Relaxed surfaces of Y3Ni2In3 (P-62m)

Miller indices refer to the conventional cell with roughly a = 7.5 Å, c = 3.6 Å. A slab's termination, or an adsorbate's site, needn't be the most stable one. Unless it was free, the lattice is the bulk crystal's, which may come from another functional.

A (10-10) slab (12 In, 8 Ni and 12 Y atoms), relaxed in r2SCAN:
32
Lattice="3.6357 0 0 0 14.9512 0 0 0 28.2481" pbc="T T F"
In 1.818 5.766 7.695
Y 0 3.142 7.918
In 1.818 8.462 9.11
In 1.818 0.839 9.154
Ni 1.818 3.74 9.819
Ni 1.818 11.028 9.984
Y 0 13.344 10.255
Y 0 5.993 10.416
Y 0 2.139 11.447
Y 0 9.681 11.44
Ni 1.818 14.877 11.89
Ni 1.818 7.528 11.974
In 1.818 12.146 12.528
In 1.818 4.624 12.601
In 1.818 1.902 14.124
Y 0 6.888 14.124
In 1.818 9.476 14.124
Y 0 14.337 14.124
In 1.818 4.624 15.647
In 1.818 12.146 15.72
Ni 1.818 7.528 16.274
Ni 1.818 14.877 16.358
Y 0 2.139 16.801
Y 0 9.681 16.808
Y 0 5.993 17.833
Y 0 13.344 17.993
Ni 1.818 11.028 18.264
Ni 1.818 3.74 18.429
In 1.818 0.839 19.095
In 1.818 8.462 19.138
Y 0 3.142 20.33
In 1.818 5.766 20.553

A (10-10) slab with O added as an adsorbate (24 In, 16 Ni, 1 O and 24 Y atoms), relaxed in r2SCAN with the first 36 atoms held:
65
Lattice="7.2714 0 0 0 14.9512 0 0 0 28.2481" pbc="T T F"
In 1.818 5.766 6.445
In 5.454 5.766 6.445
Y 0 3.142 6.668
Y 3.636 3.142 6.668
In 1.818 0.839 7.904
In 5.454 0.839 7.904
In 1.818 8.462 7.86
In 5.454 8.462 7.86
Ni 1.818 3.74 8.569
Ni 5.454 3.74 8.569
Ni 1.818 11.028 8.734
Ni 5.454 11.028 8.734
Y 0 13.344 9.005
Y 3.636 13.344 9.005
Y 0 5.993 9.166
Y 3.636 5.993 9.166
Y 0 2.139 10.197
Y 3.636 2.139 10.197
Y 0 9.681 10.19
Y 3.636 9.681 10.19
Ni 1.818 14.877 10.64
Ni 5.454 14.877 10.64
Ni 1.818 7.528 10.724
Ni 5.454 7.528 10.724
In 1.818 12.146 11.278
In 5.454 12.146 11.278
In 1.818 4.624 11.351
In 5.454 4.624 11.351
In 1.818 1.902 12.874
In 5.454 1.902 12.874
Y 0 6.888 12.874
Y 3.636 6.888 12.874
In 1.818 9.476 12.874
In 5.454 9.476 12.874
Y 0 14.337 12.874
Y 3.636 14.337 12.874
In 1.806 4.596 14.365
In 5.465 4.592 14.37
In 5.458 12.127 14.362
In 1.812 12.156 14.533
Ni 1.817 7.509 15.046
Ni 5.453 7.465 15.012
Ni 1.817 14.909 15.062
Ni 5.453 14.858 15.097
Y 0.005 2.105 15.535
Y 3.63 2.105 15.532
Y 3.674 9.663 15.59
Y 7.231 9.659 15.595
Y 3.625 5.922 16.548
Y 0.009 5.924 16.56
Y 3.704 13.281 16.874
Y 7.203 13.278 16.879
Ni 1.82 10.954 17.015
Ni 1.822 3.706 17.179
Ni 5.447 3.741 17.194
Ni 5.451 10.778 17.413
In 1.815 0.815 17.848
In 5.455 0.936 17.806
In 5.444 8.305 17.844
O 5.452 12.557 17.822
In 1.825 8.414 17.877
Y 3.622 3.142 19.092
Y 0.01 3.151 19.088
In 1.827 5.748 19.318
In 5.441 5.735 19.314

A (10-10) slab with O added as an adsorbate (24 In, 16 Ni, 1 O and 24 Y atoms), relaxed in r2SCAN with the first 36 atoms held:
65
Lattice="7.2714 0 0 0 14.9512 0 0 0 28.2481" pbc="T T F"
In 1.818 5.766 6.445
In 5.454 5.766 6.445
Y 0 3.142 6.668
Y 3.636 3.142 6.668
In 1.818 0.839 7.904
In 5.454 0.839 7.904
In 1.818 8.462 7.86
In 5.454 8.462 7.86
Ni 1.818 3.74 8.569
Ni 5.454 3.74 8.569
Ni 1.818 11.028 8.734
Ni 5.454 11.028 8.734
Y 0 13.344 9.005
Y 3.636 13.344 9.005
Y 0 5.993 9.166
Y 3.636 5.993 9.166
Y 0 2.139 10.197
Y 3.636 2.139 10.197
Y 0 9.681 10.19
Y 3.636 9.681 10.19
Ni 1.818 14.877 10.64
Ni 5.454 14.877 10.64
Ni 1.818 7.528 10.724
Ni 5.454 7.528 10.724
In 1.818 12.146 11.278
In 5.454 12.146 11.278
In 1.818 4.624 11.351
In 5.454 4.624 11.351
In 1.818 1.902 12.874
In 5.454 1.902 12.874
Y 0 6.888 12.874
Y 3.636 6.888 12.874
In 1.818 9.476 12.874
In 5.454 9.476 12.874
Y 0 14.337 12.874
Y 3.636 14.337 12.874
In 1.707 4.616 14.39
In 5.577 4.602 14.383
In 1.795 12.141 14.444
In 5.473 12.137 14.444
Ni 1.781 7.493 15.032
Ni 5.491 7.509 15.04
Ni 1.827 14.88 15.092
Ni 5.445 14.89 15.126
Y 3.637 9.679 15.522
Y 7.268 2.134 15.625
Y 3.649 2.203 15.556
Y 7.259 9.677 15.555
Y 3.661 5.95 16.457
Y 7.264 5.906 16.701
Y 3.646 13.303 16.715
Y 7.261 13.331 16.73
Ni 1.824 11.029 16.975
Ni 5.434 11.004 17.013
Ni 1.891 3.736 17.225
Ni 5.374 3.709 17.219
In 1.869 0.804 17.723
In 1.824 8.506 17.847
In 5.407 0.857 17.878
In 5.422 8.418 17.868
In 5.26 5.646 19.239
In 2.063 5.862 19.172
Y 0.126 3.082 19.342
Y 3.464 2.978 19.465
O 1.74 2.72 20.51

A (10-10) slab with O added as an adsorbate (24 In, 16 Ni, 1 O and 24 Y atoms), relaxed in r2SCAN with the first 36 atoms held:
65
Lattice="7.2714 0 0 0 14.9512 0 0 0 28.2481" pbc="T T F"
In 1.818 5.766 6.445
In 5.454 5.766 6.445
Y 0 3.142 6.668
Y 3.636 3.142 6.668
In 1.818 0.839 7.904
In 5.454 0.839 7.904
In 1.818 8.462 7.86
In 5.454 8.462 7.86
Ni 1.818 3.74 8.569
Ni 5.454 3.74 8.569
Ni 1.818 11.028 8.734
Ni 5.454 11.028 8.734
Y 0 13.344 9.005
Y 3.636 13.344 9.005
Y 0 5.993 9.166
Y 3.636 5.993 9.166
Y 0 2.139 10.197
Y 3.636 2.139 10.197
Y 0 9.681 10.19
Y 3.636 9.681 10.19
Ni 1.818 14.877 10.64
Ni 5.454 14.877 10.64
Ni 1.818 7.528 10.724
Ni 5.454 7.528 10.724
In 1.818 12.146 11.278
In 5.454 12.146 11.278
In 1.818 4.624 11.351
In 5.454 4.624 11.351
In 1.818 1.902 12.874
In 5.454 1.902 12.874
Y 0 6.888 12.874
Y 3.636 6.888 12.874
In 1.818 9.476 12.874
In 5.454 9.476 12.874
Y 0 14.337 12.874
Y 3.636 14.337 12.874
In 1.818 4.618 14.386
In 5.454 4.604 14.379
In 1.818 12.142 14.443
In 5.454 12.138 14.442
Ni 1.818 7.496 15.029
Ni 5.454 7.511 15.039
Ni 1.818 14.882 15.089
Ni 5.454 14.891 15.123
Y 3.643 9.68 15.535
Y 7.264 9.68 15.535
Y 3.644 2.167 15.593
Y 7.263 2.167 15.593
Y 3.653 5.93 16.585
Y 7.255 5.93 16.585
Y 3.646 13.317 16.722
Y 7.261 13.317 16.722
Ni 1.818 11.03 16.972
Ni 5.454 11.007 17.008
Ni 1.818 3.736 17.208
Ni 5.454 3.711 17.22
In 1.818 0.797 17.73
In 1.818 8.512 17.842
In 5.454 0.856 17.883
In 5.454 8.431 17.868
In 5.454 5.666 19.249
In 1.818 5.874 19.193
Y 0.148 3.043 19.39
Y 3.488 3.043 19.39
O 1.818 2.718 20.493

A (10-10) slab (24 In, 16 Ni and 24 Y atoms), relaxed in r2SCAN with the first 36 atoms held:
64
Lattice="7.2714 0 0 0 14.9512 0 0 0 28.2481" pbc="T T F"
In 1.818 5.766 6.445
In 5.454 5.766 6.445
Y 0 3.142 6.668
Y 3.636 3.142 6.668
In 1.818 0.839 7.904
In 5.454 0.839 7.904
In 1.818 8.462 7.86
In 5.454 8.462 7.86
Ni 1.818 3.74 8.569
Ni 5.454 3.74 8.569
Ni 1.818 11.028 8.734
Ni 5.454 11.028 8.734
Y 0 13.344 9.005
Y 3.636 13.344 9.005
Y 0 5.993 9.166
Y 3.636 5.993 9.166
Y 0 2.139 10.197
Y 3.636 2.139 10.197
Y 0 9.681 10.19
Y 3.636 9.681 10.19
Ni 1.818 14.877 10.64
Ni 5.454 14.877 10.64
Ni 1.818 7.528 10.724
Ni 5.454 7.528 10.724
In 1.818 12.146 11.278
In 5.454 12.146 11.278
In 1.818 4.624 11.351
In 5.454 4.624 11.351
In 1.818 1.902 12.874
In 5.454 1.902 12.874
Y 0 6.888 12.874
Y 3.636 6.888 12.874
In 1.818 9.476 12.874
In 5.454 9.476 12.874
Y 0 14.337 12.874
Y 3.636 14.337 12.874
In 1.818 4.629 14.398
In 5.454 4.629 14.397
In 1.819 12.141 14.452
In 5.453 12.14 14.451
Ni 1.818 7.53 15.031
Ni 5.454 7.528 15.032
Ni 1.817 14.893 15.108
Ni 5.454 14.893 15.105
Y 0 2.145 15.548
Y 3.636 2.143 15.548
Y 3.639 9.692 15.557
Y 7.269 9.694 15.55
Y 3.637 6.004 16.583
Y 7.27 6.006 16.581
Y 0 13.331 16.727
Y 3.635 13.332 16.729
Ni 1.813 11.038 17.015
Ni 5.46 11.041 17.018
Ni 1.819 3.746 17.181
Ni 5.452 3.747 17.179
In 1.814 0.836 17.846
In 5.457 0.834 17.849
In 1.811 8.484 17.892
In 5.46 8.482 17.896
Y 3.637 3.144 19.075
Y 7.27 3.164 19.08
In 1.831 5.774 19.309
In 5.439 5.771 19.315
